Relaxed point defects in ZnO (Fm-3m)

Each is one defect in a periodic cell, named by the atoms that it adds and removes. Nearby atoms may have rearranged, and its site needn't be the most stable one. Unless it was free, the lattice is the bulk crystal's, which may come from another functional.

Cl in place of one O atom (ClO71Zn72, charge +1), relaxed in r2SCAN:
144
Lattice="-8.5349 -6.4012 6.4012 -8.5349 -6.4012 -6.4012 8.5349 -6.4012 6.4012" pbc="T T T"
Zn -6.402 -6.624 -4.267
O -6.401 -10.67 -2.129
Zn -6.401 -8.551 -2.106
Zn -10.669 -8.531 -2.129
O -8.532 -8.53 -2.141
O -4.27 -8.53 -2.14
O -6.401 -6.403 -2.134
Zn -4.269 -6.397 -2.138
O -4.261 -4.268 -2.131
Zn -12.803 -12.798 0.004
O -10.665 -12.799 0.002
O -6.401 -12.8 0.002
O -2.137 -12.799 0.002
Zn 0.001 -12.799 0.004
O -12.796 -10.669 -0.003
Zn -10.641 -10.668 -0.031
O -8.526 -10.669 -0.007
Zn -6.401 -10.669 0
O -4.276 -10.669 -0.007
Zn -2.162 -10.669 -0.03
O -0.006 -10.669 -0.003
O -10.665 -8.538 0.003
Zn -8.537 -8.534 -0.002
O -6.401 -8.538 0.002
Zn -4.265 -8.534 -0.002
O -2.137 -8.538 0.002
Zn 0.002 -8.54 0.004
Zn -6.401 -6.43 0.015
O -4.27 -6.396 -0.005
Zn -2.134 -6.406 -0.004
O 0.003 -6.407 0.006
Zn -4.229 -4.268 0.019
O -2.121 -4.268 0.004
Zn -2.133 -2.129 -0.004
O 0.003 -2.129 0.006
O -6.401 -14.931 2.133
O -12.795 -12.805 2.134
Zn -10.641 -12.832 2.134
O -8.526 -12.809 2.133
Zn -6.401 -12.802 2.133
O -4.276 -12.809 2.133
Zn -2.162 -12.833 2.133
O -0.007 -12.805 2.134
Zn -12.576 -10.669 2.132
O -10.599 -10.668 2.134
Zn -8.508 -10.669 2.133
O -6.401 -10.669 2.133
Zn -4.294 -10.669 2.133
O -2.204 -10.669 2.134
Zn -0.226 -10.67 2.134
Cl 2.134 -10.669 2.133
Zn -10.641 -8.504 2.134
O -8.526 -8.529 2.133
Zn -6.401 -8.537 2.133
O -4.276 -8.53 2.133
Zn -2.161 -8.505 2.134
O -0.007 -8.533 2.133
Zn 2.134 -8.313 2.133
Zn -8.527 -6.398 2.133
O -6.401 -6.407 2.133
Zn -4.275 -6.399 2.133
O -2.147 -6.398 2.134
Zn -0.039 -6.382 2.133
O 2.134 -6.338 2.133
O -4.258 -4.268 2.134
Zn -2.134 -4.268 2.134
O -0.01 -4.267 2.133
Zn 2.134 -4.268 2.133
Zn -0.039 -2.153 2.133
O 2.134 -2.198 2.134
O -2.147 -2.138 2.134
Zn -4.229 -4.268 4.248
Zn -10.668 -14.932 4.272
O -8.532 -14.942 4.272
Zn -6.401 -14.909 4.251
O -4.27 -14.942 4.272
O -10.665 -12.8 4.265
Zn -8.537 -12.804 4.269
O -6.401 -12.8 4.264
Zn -4.266 -12.804 4.269
O -2.138 -12.8 4.264
Zn 0.001 -12.799 4.264
Zn -10.641 -10.669 4.298
O -8.526 -10.669 4.273
Zn -6.401 -10.669 4.266
O -4.276 -10.669 4.273
Zn -2.161 -10.669 4.299
O -0.006 -10.669 4.27
O -10.665 -8.538 4.265
Zn -8.536 -8.534 4.268
O -6.401 -8.538 4.265
Zn -4.265 -8.534 4.268
O -2.137 -8.538 4.265
Zn 0.001 -8.539 4.263
O 2.134 -8.535 4.267
Zn 4.267 -8.54 4.263
Zn -6.401 -6.429 4.252
O -4.27 -6.395 4.272
Zn -2.134 -6.405 4.272
O 0.002 -6.406 4.261
Zn 2.134 -6.386 4.295
O 4.265 -6.406 4.26
O -2.121 -4.267 4.263
Zn 0.007 -4.268 4.264
Zn 4.26 -4.268 4.265
Zn 2.134 -10.67 4.49
Zn -6.401 -17.07 6.179
O -6.4 -14.935 6.4
Zn -4.268 -14.94 6.405
Zn -6.401 -12.787 6.372
O -4.27 -12.808 6.407
Zn -2.134 -12.807 6.396
O 0.003 -12.797 6.396
Zn -8.527 -10.669 6.404
O -6.401 -10.669 6.396
Zn -4.275 -10.669 6.404
O -2.147 -10.669 6.406
Zn -0.038 -10.669 6.419
Zn -6.401 -8.55 6.373
O -4.27 -8.53 6.407
Zn -2.133 -8.53 6.397
O 0.003 -8.541 6.396
Zn 2.134 -8.508 6.416
O 4.265 -8.542 6.396
O -6.401 -6.402 6.401
Zn -0.002 -6.403 6.399
Zn 4.269 -6.403 6.399
O 2.134 -10.67 6.464
O -4.26 -14.935 8.534
Zn -4.228 -12.784 8.534
O -2.12 -12.798 8.535
O -4.257 -10.67 8.535
Zn -2.133 -10.669 8.535
O -0.01 -10.669 8.534
Zn 2.134 -10.669 8.535
Zn -4.228 -8.555 8.534
O -2.121 -8.539 8.535
Zn 0.008 -8.538 8.535
Zn 4.26 -8.538 8.534
Zn -0.038 -10.669 10.649
O 2.134 -10.669 10.605
Zn -2.134 -12.807 10.673
O 0.003 -12.797 10.673
O -2.147 -10.669 10.665
